Relaxed structures: amorphous C90H10 at 2.359 g/cm³

A learned potential made each cell by melting and quenching, and DFT then relaxed it at 0 K.

A cell of the glass, at a fixed density (C99H12), relaxed in r2SCAN+rVV10:
111
Lattice="9.4561 0 0 0 9.4561 0 0 0 9.4561" pbc="T T T"
C 8.196 4.036 0.154
C 6.474 5.673 0.18
C 4.496 8.405 0.286
C 3.276 9.274 0.3
C 3.892 7.001 0.381
C 0.122 2.173 0.463
C 8.179 7.596 0.457
C 8.114 9.197 0.601
C 8.336 2.779 0.705
C 5.108 3.859 0.842
H 2.421 8.912 0.854
C 6.531 0.267 0.978
C 3.789 3.217 1.007
C 7.282 4.84 1.078
C 5.621 8.595 1.259
C 0.693 1.283 1.419
C 0.722 6.426 1.351
C 9.273 0.186 1.608
C 3.86 6.45 1.6
C 6.325 3.783 1.709
C 7.295 2.573 1.756
C 8.739 6.821 1.753
H 5.429 1.637 1.972
C 6.472 1.328 2.058
C 3.208 2.424 2.143
C 1.916 1.573 2.163
C 7.981 5.595 2.194
C 1.463 5.699 2.248
C 2.89 5.63 2.299
C 5.851 7.825 2.444
C 4.948 6.63 2.544
H 7.882 2.742 2.666
C 0.041 8.897 2.747
H 7.139 5.979 2.769
C 8.56 7.773 3.017
C 7.13 8.21 3.059
C 5.829 4.033 3.182
C 8.805 4.904 3.245
C 2.036 0.779 3.319
C 0.712 5.081 3.335
H 3.83 8.432 3.273
C 3.873 2.168 3.404
C 3.512 5.066 3.392
C 5.016 5.361 3.394
C 6.699 1.051 3.537
C 4.66 7.776 3.483
C 1.128 9.204 3.589
C 5.034 2.942 3.998
C 7.089 9.301 3.979
C 3.217 1.102 4.104
C 6.936 3.612 4.061
C 8.18 4.151 4.274
C 6.393 2.228 4.433
C 2.771 4.546 4.489
C 1.382 4.595 4.476
C 8.616 7.532 4.62
C 5.318 5.922 4.711
C 4.975 7.262 4.8
C 1.362 8.489 4.8
H 8.048 6.638 4.889
C 7.764 8.793 5.214
C 3.45 0.294 5.271
C 0.456 7.569 5.267
C 4.77 3.65 5.448
C 8.819 3.805 5.455
C 3.349 3.945 5.592
C 0.691 4.073 5.603
C 2.441 8.861 5.603
H 9.185 0.947 5.739
C 5.293 5.044 5.78
H 7.027 8.275 5.819
C 6.358 1.94 5.923
C 4.982 7.888 6.035
C 8.373 0.362 6.197
C 4.552 9.273 6.205
H 8.249 3.352 6.251
H 2.381 6.076 6.354
C 5.278 2.695 6.454
H 2.537 8.35 6.545
C 0.593 7.127 6.642
C 7.235 1.237 6.711
C 2.717 3.774 6.827
C 1.337 3.82 6.85
C 5.196 5.633 7.028
C 1.642 6.381 7.082
C 5.488 7.041 7.102
C 4.701 0.173 7.485
C 8.784 9.117 7.473
C 4.661 2.644 7.649
C 9.321 7.867 7.621
H 8.65 5.25 7.879
C 0.539 3.577 8.038
C 3.677 3.767 7.993
C 7.145 1.032 8.141
C 4.378 5.145 8.225
C 6.092 7.619 8.225
C 4.608 1.359 8.396
C 8.91 4.368 8.452
C 2.012 6.372 8.461
C 5.416 8.86 8.48
C 8.198 0.264 8.609
C 3.343 6.208 8.759
C 0.951 2.527 8.889
C 5.988 0.761 9.026
C 2.324 2.075 8.952
C 9.328 7.393 8.951
C 3.253 1.008 9.076
C 3.106 3.248 9.247
C 6.844 6.976 9.289
C 5.314 4.885 9.363
C 0.985 6.772 9.445

A cell of the glass, at a fixed density (C96H10), relaxed in r2SCAN+rVV10:
106
Lattice="9.3551 0 0 0 9.3551 0 0 0 9.3551" pbc="T T T"
C 2.796 6.591 0.036
C 3.758 7.725 0.069
C 7.716 7.341 0.235
C 1.64 4.433 0.403
C 0.855 2.049 0.478
C 9.305 9.136 0.503
C 6.834 6.362 0.597
C 6.465 2.686 0.714
C 1.84 3.033 0.725
C 7.904 3.388 0.726
C 5.388 3.69 0.656
C 2.689 5.348 0.741
C 0.984 0.695 0.968
C 8.719 8.007 1.018
C 4.72 7.956 1.075
C 5.548 9.157 1.103
C 3.016 2.637 1.34
C 4.28 3.571 1.704
C 2.016 0.369 1.853
C 3.443 4.851 1.947
C 6.3 6.31 1.953
C 9.278 7.162 2.04
C 2.981 1.428 2.062
C 8.29 3.359 2.083
C 5.107 6.953 2.123
C 6.291 1.984 2.152
H 7.309 0.034 2.378
C 6.262 0.362 2.355
C 1.27 7.183 2.354
H 3.192 8.073 2.41
C 2.154 8.364 2.57
C 7.459 2.546 2.772
C 8.605 6.148 2.772
C 4.988 2.631 2.872
C 3.997 1.446 3.008
C 9.259 3.895 3.002
C 7.228 5.93 3.001
H 4.681 7.004 3.119
H 0.509 1.27 3.15
C 2.877 5.162 3.162
C 1.573 6.071 3.328
C 0.264 5.301 3.461
C 5.587 9.281 3.71
C 4.262 0.328 3.828
C 0.136 0.752 4.017
C 2.038 8.366 4.144
C 7.742 2.503 4.178
C 8.83 3.522 4.227
C 5.404 3.247 4.341
C 6.811 5.563 4.291
H 3.249 2.213 4.44
C 3.408 4.942 4.47
H 5.775 5.735 4.529
C 0.734 8.992 4.558
C 8.403 1.284 4.652
C 1.82 6.843 4.668
C 3.184 9.126 4.725
C 5.975 8.443 4.758
C 9.113 4.781 4.912
C 6.526 2.649 5.016
C 4.28 3.86 5.196
C 2.899 5.989 5.219
H 1.229 2.227 5.292
C 7.815 5.432 5.305
C 3.361 2.6 5.463
C 0.158 8.42 5.68
C 1.953 2.851 5.804
C 5.752 7.827 5.812
C 7.88 0.941 5.893
C 0.947 7.178 6.05
C 3.171 0.17 6.077
C 0.545 4.782 6.145
C 6.8 1.968 6.239
C 3.816 1.434 6.319
C 8.425 9.05 6.328
C 3.284 6.406 6.44
C 1.542 3.944 6.533
C 4.823 4.458 6.556
C 7.956 5.877 6.591
C 4.569 5.943 6.795
C 0.13 6.006 6.847
C 5.67 6.816 6.762
C 2.22 7.36 7.027
C 2.872 8.67 7.191
C 4.706 1.396 7.346
H 2.196 4.277 7.334
C 5.919 2.257 7.492
C 5.472 3.755 7.53
C 6.899 6.415 7.528
C 8.17 8.622 7.664
H 0.396 0.566 7.991
H 8.101 4.061 8.018
C 0.706 5.95 8.222
C 7.599 7.562 8.191
C 4.67 0.363 8.306
C 1.85 6.702 8.328
C 3.662 8.735 8.36
C 8.839 0.239 8.522
C 8.058 1.47 8.73
C 5.646 4.494 8.807
C 6.356 5.66 8.795
C 6.563 1.69 8.869
C 8.665 3.942 8.937
C 0.497 4.829 9.058
C 8.924 2.451 9.242
C 5.659 0.52 9.26

A cell of the glass, at a fixed density (C95H10), relaxed in r2SCAN+rVV10:
105
Lattice="9.3228 0 0 0 9.3228 0 0 0 9.3228" pbc="T T T"
C 4.663 2.567 0.162
C 6.516 4.403 0.232
H 1.453 3.517 0.364
C 2.936 7.112 0.414
C 2.677 5.699 0.459
H 5.771 8.033 0.531
C 7.688 8.799 0.537
C 6.756 7.544 0.602
C 4.147 0.286 1.003
C 9.221 1.246 0.977
C 8.635 4.438 1.019
C 4.808 1.527 1.126
C 1.415 3.352 1.443
C 7.271 4.157 1.388
C 8.754 9.245 1.377
C 0.941 1.897 1.644
C 3.205 5.076 1.582
C 3.682 7.374 1.589
C 6.734 6.803 1.902
C 4.321 8.555 1.924
C 2.718 3.792 2.047
C 0.256 4.146 1.962
C 5.541 1.637 2.301
C 0.18 8.497 2.328
C 3.98 6.141 2.384
C 6.949 3.564 2.623
C 1.564 1.182 2.673
C 5.51 6.257 2.686
C 9.152 7.21 2.811
C 5.647 2.973 2.868
C 7.686 7.012 2.902
C 1.289 9.128 2.914
C 5.233 8.641 3.024
C 5.871 0.547 3.144
C 3.214 3.017 3.066
H 5.836 5.314 3.11
C 2.57 1.79 3.433
C 9.133 4.272 3.359
C 0.806 6.438 3.506
C 4.562 3.387 3.568
C 7.847 3.785 3.69
C 2.067 6.961 3.728
C 2.159 8.358 3.724
C 3.39 6.284 3.826
C 5.549 7.303 3.827
H 6.556 0.733 3.964
C 7.029 7.266 4.143
C 0.347 5.226 4.228
C 3.117 1.036 4.488
C 3.087 8.972 4.566
C 4.393 6.926 4.771
C 4.657 4.024 4.91
C 7.332 3.984 4.973
C 3.937 5.442 5.03
H 8.859 7.61 4.952
C 7.816 7.516 5.242
H 0.088 0.366 5.268
C 3.861 1.737 5.406
C 6.017 3.591 5.561
C 9.265 5.303 5.599
C 3.818 8.104 5.626
C 3.731 3.134 5.83
H 8.681 2.487 5.881
C 8.064 4.687 5.937
C 2.734 5.198 5.906
C 4.94 1.111 5.96
C 2.435 3.831 6.016
C 6.049 2.019 6.057
C 0.229 0.632 6.323
C 4.926 9.024 6.288
C 2.044 6.312 6.445
C 2.641 7.568 6.521
C 1.481 1.465 6.599
C 7.7 7.369 6.604
C 7.09 1.46 6.742
C 8.512 1.775 6.68
C 1.483 2.992 6.694
C 6.042 4.336 6.847
C 0.577 5.997 6.822
C 7.233 4.861 7.139
C 5.885 8.697 7.243
C 2.321 0.676 7.299
C 4.101 3.194 7.302
C 9.067 7.287 7.272
C 0.46 8.676 7.297
C 6.556 7.402 7.484
C 1.994 8.535 7.468
C 6.791 0.416 7.666
C 0.62 3.447 7.691
C 5.032 4.063 7.762
C 8.956 2.356 8.01
C 0.382 4.848 8
C 3.186 1.095 8.291
H 8.926 7.125 8.343
H 0.179 9.087 8.259
C 3.827 2.293 8.374
C 7.344 5.35 8.569
C 6.747 6.734 8.66
C 7.573 0.442 8.831
C 2.642 8.216 8.874
C 8.757 5.006 9.03
H 2.107 5.19 9.019
C 8.55 1.561 9.055
C 5.387 3.779 9.129
C 3.312 0.07 9.236

A cell of the glass, at a fixed density (C99H12), relaxed in r2SCAN+rVV10:
111
Lattice="9.4561 0 0 0 9.4561 0 0 0 9.4561" pbc="T T T"
C 7.101 0.602 0.171
C 4.491 0.943 0.22
C 1.542 3.259 0.388
C 0.864 1.027 0.536
C 3.776 9.138 0.606
C 7.01 3.129 0.699
C 5.509 3.284 0.715
C 8.112 4.147 0.771
C 2.615 6.671 0.881
H 5.043 4.234 0.96
C 2.079 5.354 0.996
H 8.794 7.114 1.002
C 7.265 1.678 1.217
C 4.884 1.938 1.383
C 1.906 0.818 1.543
C 2.71 9.005 1.458
C 2.144 3.172 1.586
H 5.393 6.309 1.594
H 8.227 1.551 1.695
C 2.483 7.631 1.852
C 8.803 4.405 1.979
C 2.523 4.475 1.968
C 6.091 1.47 2.113
C 2.487 1.937 2.128
C 8.617 7.063 2.074
H 0.22 8.929 2.103
C 5.824 6.804 2.454
C 7.179 7.293 2.54
C 8.871 5.707 2.588
C 3.834 2.053 2.744
H 9.359 2.39 2.713
C 9.217 3.445 2.873
C 9.435 8.193 2.876
C 3.223 4.602 3.214
C 2.4 7.224 3.243
C 5.869 1.262 3.428
C 3.939 3.452 3.624
C 5.139 7.172 3.616
C 1.29 8.083 3.712
C 7.259 8.079 3.684
C 4.467 1.084 3.788
C 8.421 8.776 3.794
C 9.016 5.499 3.958
C 2.866 5.872 3.961
C 0.007 4.093 4.098
C 3.751 7.184 4.071
C 6.634 1.776 4.512
C 6.22 7.619 4.615
C 1.563 9.096 4.586
C 8.698 0.377 4.662
H 1.56 2.777 4.888
C 4.713 3.468 4.901
C 4.055 0.671 5.061
C 7.835 1.38 5.053
C 8.285 5.874 5.07
C 0.556 0.446 5.176
C 6.013 2.869 5.171
C 0.994 3.662 5.152
C 2.229 5.807 5.293
C 6.918 6.378 5.261
C 9.023 3.576 5.439
C 3.457 7.821 5.438
H 5.921 8.32 5.391
C 2.827 9.242 5.381
C 8.3 2.399 6.009
C 1.595 4.705 6.027
C 6.331 5.413 6.018
C 2.452 6.924 5.991
C 4.149 4.213 6.051
C 8.601 4.842 6.145
H 4.325 7.841 6.101
C 0.881 1.005 6.411
C 6.894 3.073 6.416
C 4.628 0.847 6.516
C 5.031 5.101 6.566
C 7.256 4.522 6.742
C 2.27 0.295 6.796
C 2.821 4.053 6.843
H 2.575 2.995 6.938
C 9.394 1.943 7.001
C 0.367 5.192 6.988
C 1.666 7.326 7.053
C 3.52 0.937 7.322
C 0.481 6.607 7.404
C 5.799 1.143 7.507
C 6.315 2.403 7.62
C 1.761 8.578 7.628
C 4.966 5.708 7.811
C 0.211 2.747 8.112
C 7.079 4.704 8.245
C 2.795 4.763 8.18
C 9.165 7.481 8.167
C 0.239 4.394 8.289
C 3.707 5.773 8.433
C 6.225 6.001 8.415
H 4.026 2.625 8.459
C 0.62 8.591 8.486
C 3.623 1.623 8.625
C 6.591 7.356 8.64
C 7.897 7.897 8.641
C 6.39 3.31 8.804
C 5.56 8.333 8.846
C 5.777 0.389 8.917
H 2.641 1.73 9.019
C 8.382 4.649 8.99
C 1.627 4.559 9.17
C 0.793 2.261 9.316
C 3.545 6.841 9.341
C 8.095 9.181 9.328
C 4.31 8.027 9.361
C 0.086 9.415 9.406

A cell of the glass, at a fixed density (C95H10), relaxed in r2SCAN+rVV10:
105
Lattice="9.3228 0 0 0 9.3228 0 0 0 9.3228" pbc="T T T"
C 1.488 0.936 0.263
C 7.911 3.055 0.278
C 2.439 7.873 0.256
C 1.634 3.476 0.397
C 8.586 5.646 0.389
C 3.763 1.905 0.466
H 4.31 2.856 0.54
C 2.073 6.537 0.591
C 8.468 1.831 0.732
C 7.036 7.457 0.736
C 2.294 2.136 0.83
C 7.206 5.226 0.757
C 6.391 8.646 0.806
C 1.644 8.922 0.816
C 5.519 0.157 1.006
C 7.065 3.857 1.014
C 6.519 6.294 1.337
C 4.411 0.869 1.389
C 0.273 5.254 1.429
C 0.942 3.998 1.529
C 1.186 6.332 1.638
C 0.677 8.662 1.821
C 8.38 1.347 2.06
C 6.388 3.703 2.247
C 2.147 2.226 2.347
C 5.505 6.009 2.287
C 0.623 7.361 2.341
C 8.84 0.024 2.351
C 5.326 4.629 2.518
C 3.888 0.609 2.631
C 1.346 3.323 2.668
C 8.785 7.185 3.131
C 8.07 8.383 3.118
C 2.938 1.502 3.195
C 8.064 2.198 3.17
C 4.24 4.174 3.199
C 4.893 6.879 3.195
H 4.131 3.116 3.309
C 7.023 3.119 3.32
C 5.485 8.147 3.588
H 2.278 8.492 3.551
C 3.363 5.059 3.786
C 6.796 8.613 3.804
C 4.351 9.069 3.835
C 8.391 6.111 3.892
C 3.757 6.4 3.988
C 1.264 3.665 4.057
C 8.786 2.037 4.404
C 2.95 8.564 4.425
C 2.231 4.557 4.489
C 4.671 0.907 4.65
C 3.31 1.554 4.717
C 6.667 3.449 4.735
H 0.449 8.617 4.652
C 7.712 5.572 4.756
C 0.351 3.025 4.939
C 2.95 7.175 4.913
C 7.033 0.219 5.004
C 5.91 1.17 5.045
C 2.505 0.392 5.25
C 8.422 0.9 5.205
H 3.199 2.511 5.201
C 6.88 4.676 5.396
C 6.123 2.478 5.558
C 0.126 9.124 5.56
C 2.047 5.133 5.726
C 2.106 6.521 5.872
C 1.428 0.41 6.129
H 8.245 1.373 6.195
C 7.179 8.612 6.248
C 0.412 3.394 6.288
C 8.514 8.24 6.322
C 6.218 4.963 6.622
C 5.459 2.725 6.728
C 1.522 4.298 6.802
C 1 6.621 6.93
C 9.036 7.116 6.953
C 5.17 4.063 7.051
C 5.994 8.351 7.054
C 1.492 1.253 7.246
C 5.128 0.092 7.352
C 9.006 2.819 7.357
C 2.76 3.455 7.35
C 6.626 6.076 7.433
C 2.697 2.108 7.521
C 5.59 7.079 7.591
C 5.197 1.593 7.657
C 3.921 4.366 7.652
H 7.312 3.876 7.786
C 1.058 5.355 7.821
C 8.062 6.36 7.793
C 0.214 1.649 7.865
C 3.968 9.253 8.103
C 4.265 6.865 8.167
C 3.8 1.432 8.317
C 8.277 3.69 8.265
C 8.904 5.122 8.325
C 3.575 5.577 8.255
H 5.939 1.707 8.466
C 3.496 8.027 8.578
H 1.079 3.419 8.821
C 2.237 5.508 8.884
C 0.106 1.273 9.181
H 8.984 7.842 9.196
C 8.223 7.074 9.264
